Relaxed surfaces of ZrWC2 (R-3m)

Miller indices refer to the conventional cell with roughly a = 3.2 Å, c = 15.7 Å. A slab's termination, or an adsorbate's site, needn't be the most stable one. Unless it was free, the lattice is the bulk crystal's, which may come from another functional.

A (10-14) slab (8 C, 4 W and 4 Zr atoms), relaxed in r2SCAN:
16
Lattice="3.1871 0 0 0 6.3895 0 0 0 21.8767" pbc="T T F"
C 0 3.324 7.5
C 0 6.301 7.543
Zr 1.594 1.598 7.574
W 1.594 4.817 7.776
C 1.594 4.85 9.726
C 1.594 1.515 9.796
W 0 0.046 9.861
Zr 0 3.134 9.877
W 1.594 1.574 12.015
Zr 1.594 4.876 12
C 0 0.105 12.08
C 0 3.16 12.151
W 0 3.193 14.101
Zr 0 0.022 14.303
C 1.594 1.709 14.334
C 1.594 4.686 14.377

A (10-14) slab with H added as an adsorbate (16 C, 1 H, 8 W and 8 Zr atoms), relaxed in r2SCAN with the first 16 atoms held:
33
Lattice="6.3743 0 0 0 6.3895 0 0 0 21.8767" pbc="T T F"
C 0 3.324 6.25
C 3.187 3.324 6.25
Zr 1.594 1.598 6.324
Zr 4.781 1.598 6.324
C 0 6.301 6.293
C 3.187 6.301 6.293
W 1.594 4.817 6.526
W 4.781 4.817 6.526
C 1.594 1.515 8.546
C 4.781 1.515 8.546
C 1.594 4.85 8.476
C 4.781 4.85 8.476
W 0 0.046 8.611
W 3.187 0.046 8.611
Zr 0 3.134 8.627
Zr 3.187 3.134 8.627
Zr 4.784 4.876 10.735
C 0.007 0.085 10.824
C 3.184 0.132 10.812
W 1.535 1.599 10.761
W 4.84 1.575 10.771
Zr 1.595 4.872 10.755
C 3.189 3.143 10.891
C 0 3.182 10.885
W 3.259 3.175 12.836
W 6.306 3.173 12.844
Zr 3.208 0.085 12.999
Zr 6.353 0.06 13.03
C 1.59 1.721 13.088
C 4.784 1.705 13.09
C 4.778 4.688 13.137
C 1.599 4.675 13.224
H 1.618 5.036 14.292

A (10-14) slab (16 C, 8 W and 8 Zr atoms), relaxed in r2SCAN with the first 16 atoms held:
32
Lattice="6.3743 0 0 0 6.3895 0 0 0 21.8767" pbc="T T F"
C 0 3.324 6.25
C 3.187 3.324 6.25
Zr 1.594 1.598 6.324
Zr 4.781 1.598 6.324
C 0 6.301 6.293
C 3.187 6.301 6.293
W 1.594 4.817 6.526
W 4.781 4.817 6.526
C 1.594 1.515 8.546
C 4.781 1.515 8.546
C 1.594 4.85 8.476
C 4.781 4.85 8.476
W 0 0.046 8.611
W 3.187 0.046 8.611
Zr 0 3.134 8.627
Zr 3.187 3.134 8.627
C -0.001 0.054 10.838
C 3.187 0.124 10.817
W 1.502 1.561 10.756
W 4.872 1.562 10.756
Zr 1.588 4.866 10.751
Zr 4.786 4.865 10.751
C 3.187 3.13 10.908
C 0 3.177 10.892
W 3.187 3.194 12.847
W 0 3.177 12.852
Zr 3.187 0.038 13.024
C 1.586 1.7 13.081
C 4.788 1.698 13.081
C 1.601 4.676 13.123
C 4.773 4.677 13.123
Zr 0 6.378 13.071

A (10-14) slab with N added as an adsorbate (16 C, 1 N, 8 W and 8 Zr atoms), relaxed in r2SCAN with the first 16 atoms held:
33
Lattice="6.3743 0 0 0 6.3895 0 0 0 21.8767" pbc="T T F"
C 0 3.324 6.25
C 3.187 3.324 6.25
Zr 1.594 1.598 6.324
Zr 4.781 1.598 6.324
C 0 6.301 6.293
C 3.187 6.301 6.293
W 1.594 4.817 6.526
W 4.781 4.817 6.526
C 1.594 1.515 8.546
C 4.781 1.515 8.546
C 1.594 4.85 8.476
C 4.781 4.85 8.476
W 0 0.046 8.611
W 3.187 0.046 8.611
Zr 0 3.134 8.627
Zr 3.187 3.134 8.627
W 1.664 1.516 10.651
C 6.373 0.103 10.834
W 4.692 1.504 10.751
Zr 4.772 4.844 10.764
Zr 1.597 4.862 10.792
C 3.178 0.044 10.854
C 0.006 3.091 10.905
C 3.174 3.126 10.894
W 3.216 3.188 12.871
W 6.319 3.187 12.86
C 4.761 1.66 13.097
C 1.577 4.591 13.056
Zr 6.344 6.362 13.129
C 4.772 4.652 13.164
Zr 3.191 6.338 13.167
C 1.591 1.847 13.643
N 1.577 0.792 14.396

A (10-14) slab with N added as an adsorbate (16 C, 1 N, 8 W and 8 Zr atoms), relaxed in r2SCAN with the first 16 atoms held:
33
Lattice="6.3743 0 0 0 6.3895 0 0 0 21.8767" pbc="T T F"
C 0 3.324 6.25
C 3.187 3.324 6.25
Zr 1.594 1.598 6.324
Zr 4.781 1.598 6.324
C 0 6.301 6.293
C 3.187 6.301 6.293
W 1.594 4.817 6.526
W 4.781 4.817 6.526
C 1.594 1.515 8.546
C 4.781 1.515 8.546
C 1.594 4.85 8.476
C 4.781 4.85 8.476
W 0 0.046 8.611
W 3.187 0.046 8.611
Zr 0 3.134 8.627
Zr 3.187 3.134 8.627
W 4.846 1.54 10.736
C 0.008 0.055 10.844
C 3.174 0.114 10.797
W 1.486 1.577 10.775
Zr 1.585 4.854 10.751
Zr 4.801 4.86 10.76
C 3.19 3.134 10.889
C 6.364 3.155 10.881
W 3.302 3.211 12.845
W 6.327 3.067 12.903
Zr 3.198 0.099 12.996
C 4.669 4.696 13.031
C 1.564 1.701 13.119
C 4.802 1.674 13.083
Zr 6.366 6.367 13.127
C 1.728 4.605 13.401
N 0.654 4.528 14.184

A (10-14) slab (16 C, 8 W and 8 Zr atoms), relaxed in HSE06+D4 with the first 16 atoms held:
32
Lattice="6.3743 0 0 0 6.3895 0 0 0 21.8767" pbc="T T F"
C 0 3.324 6.25
C 3.187 3.324 6.25
Zr 1.594 1.598 6.324
Zr 4.781 1.598 6.324
C 0 6.301 6.293
C 3.187 6.301 6.293
W 1.594 4.817 6.526
W 4.781 4.817 6.526
C 1.594 1.515 8.546
C 4.781 1.515 8.546
C 1.594 4.85 8.476
C 4.781 4.85 8.476
W 0 0.046 8.611
W 3.187 0.046 8.611
Zr 0 3.134 8.627
Zr 3.187 3.134 8.627
W 1.594 1.534 10.713
W 4.781 1.534 10.713
Zr 1.594 4.871 10.734
Zr 4.781 4.871 10.734
C 0 0.083 10.799
C 3.187 0.083 10.799
C 0 3.14 10.873
C 3.187 3.14 10.873
W 0 3.176 12.797
W 3.187 3.176 12.797
Zr 0 0.002 13.005
Zr 3.187 0.002 13.005
C 1.594 1.696 13.029
C 4.781 1.696 13.029
C 1.594 4.685 13.07
C 4.781 4.685 13.07

A (10-14) slab with H added as an adsorbate (16 C, 1 H, 8 W and 8 Zr atoms), relaxed in HSE06+D4 with the first 16 atoms held:
33
Lattice="6.3743 0 0 0 6.3895 0 0 0 21.8767" pbc="T T F"
C 0 3.324 6.25
C 3.187 3.324 6.25
Zr 1.594 1.598 6.324
Zr 4.781 1.598 6.324
C 0 6.301 6.293
C 3.187 6.301 6.293
W 1.594 4.817 6.526
W 4.781 4.817 6.526
C 1.594 1.515 8.546
C 4.781 1.515 8.546
C 1.594 4.85 8.476
C 4.781 4.85 8.476
W 0 0.046 8.611
W 3.187 0.046 8.611
Zr 0 3.134 8.627
Zr 3.187 3.134 8.627
W 4.889 1.544 10.717
W 1.477 1.568 10.723
Zr 1.592 4.851 10.737
Zr 4.788 4.871 10.716
C 0.008 0.037 10.795
C 3.181 0.13 10.771
C 6.362 3.178 10.85
C 3.193 3.111 10.863
W 3.255 3.143 12.781
W 6.29 3.145 12.793
Zr 3.201 0.078 12.923
Zr 6.35 0.034 12.983
C 1.579 1.695 13.033
C 4.783 1.674 13.03
C 4.77 4.665 13.068
C 1.595 4.655 13.159
H 1.618 5 14.227

A (10-14) slab with N added as an adsorbate (16 C, 1 N, 8 W and 8 Zr atoms), relaxed in HSE06+D4 with the first 16 atoms held:
33
Lattice="6.3743 0 0 0 6.3895 0 0 0 21.8767" pbc="T T F"
C 0 3.324 6.25
C 3.187 3.324 6.25
Zr 1.594 1.598 6.324
Zr 4.781 1.598 6.324
C 0 6.301 6.293
C 3.187 6.301 6.293
W 1.594 4.817 6.526
W 4.781 4.817 6.526
C 1.594 1.515 8.546
C 4.781 1.515 8.546
C 1.594 4.85 8.476
C 4.781 4.85 8.476
W 0 0.046 8.611
W 3.187 0.046 8.611
Zr 0 3.134 8.627
Zr 3.187 3.134 8.627
W 1.692 1.51 10.639
W 4.674 1.488 10.71
Zr 4.768 4.848 10.737
C 3.176 0.019 10.825
C 0.003 0.096 10.799
C 3.181 3.137 10.847
Zr 1.599 4.862 10.758
C 0.003 3.091 10.862
W 3.22 3.171 12.813
W 6.322 3.169 12.799
C 4.76 1.658 13.048
C 1.579 4.573 13.007
C 4.774 4.647 13.087
Zr 3.193 6.324 13.101
Zr 6.342 6.353 13.059
C 1.592 1.819 13.545
N 1.576 0.77 14.302
